Relaxed structures: Pnma HfSi(001) on P42/mnm ZnF2(100)

4 cells of HfSi(001) on 7 of ZnF2(100), with [120] along [02-1]; the film is strained by +3.7% and −4.0% in the plane and +0.2% along its normal. The learned potential PET-MAD placed the film on the substrate, for up to three pairs of terminations. DFT then relaxed up to 6 Å on each side of the interface, with the rest of the substrate held and the rest of the film rigid, and the same atoms of each slab alone.

The interface (112 F, 40 Hf, 40 Si and 56 Zn atoms), relaxed in r2SCAN+rVV10:
248
Lattice="3.132 9.3659 0 -9.3961 4.683 0 0 0 44.8" pbc="T T F"
F -3.135 1.724 6.568
F -0.003 1.725 6.568
F -6.267 6.407 6.568
F -3.135 6.407 6.568
F -0.003 6.407 6.568
F -6.267 11.091 6.568
F -3.135 11.091 6.568
Zn -1.568 2.306 7.541
Zn -7.832 6.989 7.541
Zn -4.7 6.989 7.541
Zn -1.568 6.989 7.541
Zn 1.564 6.989 7.541
Zn -4.7 11.672 7.541
Zn -1.568 11.672 7.541
F -6.265 3.37 8.418
F -3.133 3.37 8.418
F -0.001 3.37 8.418
F -6.265 8.053 8.418
F -3.133 8.053 8.418
F -0.001 8.053 8.418
F -6.265 12.736 8.418
F -1.565 0.973 9.031
F -7.829 5.656 9.031
F -4.697 5.656 9.031
F -1.565 5.656 9.031
F 1.567 5.656 9.031
F -4.697 10.339 9.031
F -1.565 10.339 9.031
Zn 0.001 0.006 9.916
Zn -6.263 4.689 9.916
Zn -3.131 4.689 9.916
Zn 0.001 4.689 9.916
Zn -6.263 9.372 9.916
Zn -3.131 9.372 9.916
Zn 0.001 9.372 9.916
F -4.696 3.748 10.819
F -1.564 3.748 10.819
F -7.829 8.43 10.819
F -4.696 8.43 10.819
F -1.564 8.43 10.819
F 1.568 8.43 10.819
F -4.696 13.113 10.819
F 0 1.41 11.354
F -6.264 6.093 11.354
F -3.132 6.093 11.354
F 0 6.093 11.354
F -6.264 10.775 11.354
F -3.132 10.775 11.354
F 0 10.775 11.354
Zn -4.698 2.341 12.261
Zn -1.566 2.341 12.261
Zn -7.83 7.024 12.261
Zn -4.698 7.024 12.261
Zn -1.566 7.024 12.261
Zn 1.566 7.024 12.261
Zn -4.698 11.707 12.261
F -6.264 3.265 13.184
F -3.132 3.265 13.184
F 0 3.265 13.184
F -6.264 7.948 13.184
F -3.132 7.948 13.184
F 0 7.948 13.184
F -6.264 12.631 13.184
F -1.566 0.923 13.679
F -7.83 5.606 13.679
F -4.698 5.606 13.679
F -1.566 5.606 13.679
F 1.566 5.606 13.679
F -4.698 10.289 13.679
F -1.566 10.289 13.679
Zn 0 0 14.602
Zn -6.264 4.683 14.602
Zn -3.132 4.683 14.602
Zn 0 4.683 14.602
Zn -6.264 9.366 14.602
Zn -3.132 9.366 14.602
Zn 0 9.366 14.602
F -4.698 3.76 15.526
F -1.566 3.76 15.526
F -7.83 8.443 15.526
F -4.698 8.443 15.526
F -1.566 8.443 15.526
F 1.566 8.443 15.526
F -4.698 13.125 15.526
F 0 1.418 16.02
F -6.264 6.101 16.02
F -3.132 6.101 16.02
F 0 6.101 16.02
F -6.264 10.784 16.02
F -3.132 10.784 16.02
F 0 10.784 16.02
Zn -4.698 2.341 16.944
Zn -1.566 2.341 16.944
Zn -7.83 7.024 16.944
Zn -4.698 7.024 16.944
Zn -1.566 7.024 16.944
Zn 1.566 7.024 16.944
Zn -4.698 11.707 16.944
F -6.264 3.265 17.867
F -3.132 3.265 17.867
F 0 3.265 17.867
F -6.264 7.948 17.867
F -3.132 7.948 17.867
F 0 7.948 17.867
F -6.264 12.631 17.867
F -1.566 0.923 18.362
F -7.83 5.606 18.362
F -4.698 5.606 18.362
F -1.566 5.606 18.362
F 1.566 5.606 18.362
F -4.698 10.289 18.362
F -1.566 10.289 18.362
Zn 0 0 19.285
Zn -6.264 4.683 19.285
Zn -3.132 4.683 19.285
Zn 0 4.683 19.285
Zn -6.264 9.366 19.285
Zn -3.132 9.366 19.285
Zn 0 9.366 19.285
F -7.835 8.435 20.224
F 1.55 8.428 20.166
F -4.732 8.451 20.196
F -1.544 8.454 20.167
F -4.689 13.121 20.243
F -4.694 3.806 20.271
F -1.592 3.759 20.263
F -6.283 6.172 20.581
F -3.116 6.2 20.574
F -0.059 1.362 20.709
F -6.264 10.831 20.688
F -0.057 10.866 20.664
F -3.152 10.768 20.775
F 0.002 5.888 20.882
Zn -1.654 2.268 21.643
Zn -7.828 6.922 21.587
Zn -4.728 6.943 21.583
Zn 1.62 7.079 21.62
Zn -4.682 2.464 21.722
Zn -1.632 7.199 21.665
Zn -4.688 11.675 21.714
F -0.02 3.146 22.439
F -3.281 8.072 22.366
F 0.06 7.813 22.493
F -6.26 12.595 22.622
F -6.267 3.226 22.671
F -6.358 7.794 22.702
F -7.739 5.361 22.84
F -3.073 3.122 22.934
Zn -0.184 5.022 22.857
F -4.745 5.513 22.882
F -1.512 10.28 22.932
F -1.884 5.772 22.954
F 1.441 10.162 23.021
F 1.647 5.56 23.058
F -4.985 10.09 23.084
Zn -3.178 9.414 23.721
Zn -0.013 0.044 23.904
Zn -6.157 4.872 24.012
Zn -6.434 9.165 24.186
Zn -0.058 10.014 24.405
F -1.468 8.353 24.465
F -0.49 4.385 24.686
F -8.789 6.461 24.763
F -3.376 11.035 24.773
Zn -3.126 3.833 24.985
F -4.905 13.016 24.976
F -3.721 8.291 25.357
F 1.817 9.606 25.427
Si -5.497 5.17 26.365
Hf -3.532 12.135 26.443
Hf -1.885 8.512 26.497
Si -7.047 8.743 26.461
Si -0.884 10.985 26.479
Hf -0.266 5.008 26.567
Hf -8.006 6.301 26.572
Si 0.632 7.375 26.619
Hf -3.443 3.874 27.717
Hf -4.982 7.42 27.744
Hf 1.273 9.674 27.688
Si -0.876 2.753 27.751
Si -2.436 6.29 27.76
Si -4.043 9.879 27.798
Hf -6.637 10.967 27.834
Si -5.581 13.37 27.803
Hf -6.39 4.856 29.102
Hf -7.948 8.356 29.13
Hf -1.684 10.667 29.102
Si -1.131 4.727 29.2
Si -8.959 5.937 29.209
Hf -0.167 7.163 29.204
Si -2.703 8.262 29.185
Si -4.251 11.802 29.201
Si -4.238 3.584 30.306
Si -5.804 7.111 30.327
Si 0.46 9.444 30.32
Hf -1.687 2.486 30.429
Hf -3.274 6.014 30.424
Hf -4.823 9.537 30.436
Si -7.379 10.616 30.37
Hf -6.395 13.043 30.436
Hf -0.29 5.072 31.752
Si -5.567 5.155 31.812
Hf -8.12 6.243 31.752
Si 0.697 7.497 31.812
Hf -1.856 8.585 31.752
Si -7.133 8.668 31.812
Si -0.869 11.009 31.812
Hf -3.422 12.097 31.752
Si -0.87 2.814 32.984
Hf -3.422 3.901 33.045
Si -2.436 6.326 32.984
Hf -4.988 7.413 33.045
Si -4.002 9.839 32.984
Hf 1.276 9.754 33.045
Hf -6.554 10.925 33.045
Si -5.568 13.351 32.984
Hf -6.4 4.845 34.372
Si -1.119 4.766 34.402
Si -8.949 5.936 34.402
Hf -0.136 7.187 34.372
Si -2.685 8.278 34.402
Hf -7.966 8.357 34.372
Hf -1.702 10.699 34.372
Si -4.251 11.79 34.402
Hf -1.708 2.499 35.622
Si -4.266 3.587 35.608
Hf -3.274 6.011 35.622
Si -5.832 7.099 35.608
Si 0.432 9.441 35.608
Hf -4.84 9.523 35.622
Si -7.398 10.611 35.608
Hf -6.406 13.036 35.622
Hf -0.337 5.081 36.973
Hf -8.167 6.252 36.973
Hf -1.903 8.594 36.973
Hf -3.469 12.106 36.973
Si -5.595 5.149 37.147
Si 0.669 7.49 37.147
Si -7.161 8.661 37.147
Si -0.897 11.002 37.147
Hf -3.259 3.957 38.117
Hf -4.825 7.469 38.117
Hf 1.439 9.81 38.117
Hf -6.391 10.981 38.117
Si -0.834 2.854 38.232
Si -2.4 6.366 38.232
Si -3.966 9.878 38.232
Si -5.532 13.39 38.232

The strained slab of Pnma HfSi(001) alone (40 Hf and 40 Si atoms), relaxed in r2SCAN+rVV10:
80
Lattice="3.132 9.3659 0 -9.3961 4.683 0 0 0 25.6" pbc="T T F"
Si -5.573 5.191 6.927
Si 0.691 7.533 6.927
Si -7.139 8.704 6.927
Si -0.875 11.045 6.927
Hf -0.155 5.12 7.055
Hf -7.985 6.291 7.055
Hf -1.721 8.632 7.055
Hf -3.287 12.144 7.055
Si -0.906 2.802 8.028
Si -2.472 6.314 8.028
Si -4.038 9.826 8.028
Si -5.604 13.338 8.028
Hf -3.525 3.896 8.224
Hf -5.091 7.408 8.224
Hf 1.173 9.749 8.224
Hf -6.657 10.92 8.224
Si 0.392 1.238 9.576
Hf -6.454 4.837 9.569
Si -1.174 4.751 9.576
Hf -0.19 7.179 9.569
Hf -8.02 8.35 9.569
Si -2.74 8.263 9.576
Hf -1.756 10.691 9.569
Si -4.306 11.775 9.576
Hf -1.737 2.498 10.798
Si -4.29 3.592 10.776
Si 1.974 5.933 10.776
Hf -3.303 6.011 10.798
Si -5.856 7.104 10.776
Si 0.408 9.446 10.776
Hf -4.869 9.523 10.798
Hf -6.435 13.035 10.798
Hf -0.342 5.07 12.153
Si -5.619 5.153 12.214
Hf -8.172 6.241 12.153
Si 0.645 7.494 12.214
Hf -1.908 8.582 12.153
Si -7.185 8.665 12.214
Si -0.921 11.007 12.214
Hf -3.474 12.094 12.153
Si -0.923 2.812 13.385
Hf -3.475 3.898 13.447
Si -2.489 6.324 13.385
Hf -5.041 7.41 13.447
Si -4.055 9.836 13.385
Hf 1.223 9.752 13.447
Hf -6.607 10.922 13.447
Si -5.621 13.348 13.385
Si 0.394 1.251 14.804
Hf -6.453 4.843 14.774
Si -1.172 4.763 14.804
Hf -0.189 7.184 14.774
Si -2.738 8.275 14.804
Hf -8.019 8.355 14.774
Hf -1.755 10.696 14.774
Si -4.304 11.787 14.804
Hf -1.761 2.496 16.024
Si -4.318 3.584 16.009
Si 1.946 5.926 16.009
Hf -3.327 6.008 16.024
Si -5.884 7.097 16.009
Si 0.38 9.438 16.009
Hf -4.893 9.521 16.024
Hf -6.459 13.033 16.024
Hf -0.39 5.079 17.374
Hf -8.22 6.25 17.374
Hf -1.956 8.591 17.374
Hf -3.522 12.103 17.374
Si -5.647 5.146 17.548
Si 0.617 7.487 17.548
Si -7.213 8.658 17.548
Si -0.949 11 17.548
Hf -3.312 3.954 18.518
Hf -4.878 7.466 18.518
Hf 1.386 9.808 18.518
Hf -6.444 10.978 18.518
Si -0.886 2.851 18.634
Si -2.452 6.363 18.634
Si -4.019 9.875 18.634
Si -5.585 13.388 18.634
